Relaxed surfaces of Zr4Ge4Si (Pmmn)

Miller indices refer to the conventional cell with roughly a = 3.9 Å, b = 3.8 Å, c = 22.4 Å. A slab's termination, or an adsorbate's site, needn't be the most stable one. Unless it was free, the lattice is the bulk crystal's, which may come from another functional.

A (001) slab with Ge2Zr2 beyond the crystal's formula (10 Ge, 2 Si and 10 Zr atoms), relaxed in r2SCAN:
22
Lattice="3.7989 0 0 0 3.8186 0 0 0 41.0994" pbc="T T F"
Ge 2.849 2.864 7.484
Zr 0.95 0.955 7.986
Zr 2.849 2.864 10.277
Ge 0.95 0.955 10.749
Ge 2.849 0.955 12.598
Zr 0.95 2.864 13.128
Zr 2.849 0.955 15.354
Ge 0.95 2.864 15.892
Ge 2.849 2.864 17.682
Zr 0.95 0.955 18.439
Si 2.849 0.955 20.545
Si 0.95 2.864 20.554
Zr 2.849 2.864 22.66
Ge 0.95 0.955 23.418
Ge 2.849 0.955 25.207
Zr 0.95 2.864 25.746
Zr 2.849 0.955 27.971
Ge 0.95 2.864 28.501
Ge 2.849 2.864 30.35
Zr 0.95 0.955 30.823
Zr 2.849 2.864 33.114
Ge 0.95 0.955 33.616

A (001) slab with Ge2SiZr2 beyond the crystal's formula (14 Ge, 4 Si and 14 Zr atoms), relaxed in r2SCAN:
32
Lattice="3.7989 0 0 0 3.8186 0 0 0 53.7034" pbc="T T F"
Ge 2.849 0.955 7.494
Zr 0.95 2.864 7.981
Zr 2.849 0.955 10.291
Ge 0.95 2.864 10.762
Ge 2.849 2.864 12.59
Zr 0.95 0.955 13.355
Si 2.849 0.955 15.457
Si 0.95 2.864 15.468
Zr 2.849 2.864 17.572
Ge 0.95 0.955 18.32
Ge 2.849 0.955 20.103
Zr 0.95 2.864 20.658
Zr 2.849 0.955 22.86
Ge 0.95 2.864 23.409
Ge 2.849 2.864 25.199
Zr 0.95 0.955 25.759
Zr 2.849 2.864 27.944
Ge 0.95 0.955 28.504
Ge 2.849 0.955 30.294
Zr 0.95 2.864 30.843
Zr 2.849 0.955 33.046
Ge 0.95 2.864 33.601
Ge 2.849 2.864 35.384
Zr 0.95 0.955 36.131
Si 2.849 0.955 38.236
Si 0.95 2.864 38.247
Zr 2.849 2.864 40.349
Ge 0.95 0.955 41.113
Ge 2.849 0.955 42.942
Zr 0.95 2.864 43.413
Zr 2.849 0.955 45.723
Ge 0.95 2.864 46.21

A (001) slab (8 Ge, 2 Si and 8 Zr atoms), relaxed in r2SCAN:
18
Lattice="3.7989 0 0 0 3.8186 0 0 0 35.6098" pbc="T T F"
Ge 0.95 0.955 7.586
Zr 2.849 2.864 7.707
Ge 2.849 0.955 9.83
Zr 0.95 2.864 10.361
Zr 2.849 0.955 12.61
Ge 0.95 2.864 13.126
Ge 2.849 2.864 14.934
Zr 0.95 0.955 15.697
Si 2.849 0.955 17.8
Si 0.95 2.864 17.81
Zr 2.849 2.864 19.913
Ge 0.95 0.955 20.676
Ge 2.849 0.955 22.484
Zr 0.95 2.864 22.999
Zr 2.849 0.955 25.249
Ge 0.95 2.864 25.78
Zr 0.95 0.955 27.903
Ge 2.849 2.864 28.024

A (001) slab with Ge2Zr4 beyond the crystal's formula (26 Ge, 6 Si and 28 Zr atoms), relaxed in r2SCAN:
60
Lattice="5.3864 0 0 0.0279 5.3863 0 0 0 51.2923" pbc="T T F"
Ge 0.007 1.347 7.467
Si 2.714 4.04 7.534
Zr 2.7 1.347 7.975
Zr 0.021 4.04 7.975
Zr 0.007 1.347 10.265
Zr 2.714 4.04 10.258
Ge 2.7 1.347 10.744
Ge 0.021 4.04 10.744
Ge 4.041 0.001 12.59
Ge 1.359 2.692 12.59
Zr 4.053 2.694 13.136
Zr 1.375 5.386 13.136
Zr 4.041 0.001 15.343
Zr 1.36 2.692 15.343
Ge 4.053 2.694 15.884
Ge 1.376 5.385 15.884
Ge 0.007 1.347 17.686
Ge 2.714 4.04 17.687
Zr 2.7 1.347 18.233
Zr 0.021 4.04 18.233
Zr 0.007 1.347 20.444
Zr 2.714 4.04 20.444
Ge 2.7 1.347 20.987
Ge 0.021 4.04 20.987
Ge 4.04 0 22.77
Ge 1.36 2.693 22.77
Zr 1.347 0 23.534
Zr 4.054 2.693 23.534
Si 0.007 1.347 25.638
Si 2.714 4.04 25.638
Si 2.7 1.347 25.654
Si 0.021 4.04 25.654
Zr 4.04 0 27.759
Zr 1.361 2.693 27.759
Ge 1.347 0 28.522
Ge 4.054 2.693 28.522
Ge 0.007 1.347 30.305
Ge 2.714 4.04 30.305
Zr 2.7 1.347 30.848
Zr 0.021 4.04 30.849
Zr 0.007 1.347 33.06
Zr 2.714 4.04 33.06
Ge 2.7 1.347 33.605
Ge 0.021 4.04 33.606
Ge 4.039 0.001 35.408
Ge 1.362 2.692 35.408
Zr 4.055 2.694 35.95
Zr 1.374 5.385 35.95
Zr 4.039 0.001 38.156
Zr 1.361 2.693 38.156
Ge 4.055 2.695 38.702
Ge 1.373 5.385 38.702
Ge 0.007 1.347 40.549
Ge 2.714 4.04 40.549
Zr 2.7 1.347 41.035
Zr 0.021 4.04 41.028
Zr 0.007 1.347 43.317
Zr 2.714 4.04 43.317
Si 2.7 1.347 43.758
Ge 0.021 4.04 43.825

A (001) slab with Ge6Zr6 beyond the crystal's formula (14 Ge, 2 Si and 14 Zr atoms), relaxed in r2SCAN:
30
Lattice="3.7989 0 0 0 3.8186 0 0 0 51.2923" pbc="T T F"
Ge 2.849 0.955 7.485
Zr 0.95 2.864 7.991
Zr 2.849 0.955 10.273
Ge 0.95 2.864 10.753
Ge 2.849 2.864 12.598
Zr 0.95 0.955 13.147
Zr 2.849 2.864 15.347
Ge 0.95 0.955 15.894
Ge 2.849 0.955 17.693
Zr 0.95 2.864 18.241
Zr 2.849 0.955 20.448
Ge 0.95 2.864 20.998
Ge 2.849 2.864 22.78
Zr 0.95 0.955 23.536
Si 2.849 0.955 25.642
Si 0.95 2.864 25.651
Zr 2.849 2.864 27.756
Ge 0.95 0.955 28.512
Ge 2.849 0.955 30.295
Zr 0.95 2.864 30.845
Zr 2.849 0.955 33.051
Ge 0.95 2.864 33.6
Ge 2.849 2.864 35.398
Zr 0.95 0.955 35.945
Zr 2.849 2.864 38.145
Ge 0.95 0.955 38.694
Ge 2.849 0.955 40.539
Zr 0.95 2.864 41.02
Zr 2.849 0.955 43.301
Ge 0.95 2.864 43.807
